Relaxed surfaces of SScAs (P3m1)

Miller indices refer to the conventional cell with roughly a = 3.7 Å, c = 16.6 Å. A slab's termination, or an adsorbate's site, needn't be the most stable one. Unless it was free, the lattice is the bulk crystal's, which may come from another functional.

A (0001) slab (3 As, 3 S and 3 Sc atoms), relaxed in r2SCAN with the first 4 atoms held:
9
Lattice="3.7369 0 0 -1.8685 3.2363 0 0 0 28.3339" pbc="T T F"
S 0 0 11.788
Sc 0 2.158 13.024
As 1.868 1.079 14.833
Sc 0 0 16.335
As 0 2.158 7.422
As 1.868 1.079 8.743
S 0 2.158 17.973
Sc 1.868 1.079 19.676
S 0 0 20.886

A (0001) slab (3 As, 3 S and 3 Sc atoms), relaxed in r2SCAN with the first 4 atoms held:
9
Lattice="3.7369 0 0 -1.8685 3.2363 0 0 0 28.5282" pbc="T T F"
Sc 0 0 11.997
S 0 2.158 13.631
Sc 1.868 1.079 15.327
S 0 0 16.546
S 0 0 7.465
Sc 0 2.158 8.666
As 1.868 1.079 10.513
As 0 2.158 19.826
As 1.868 1.079 21.154
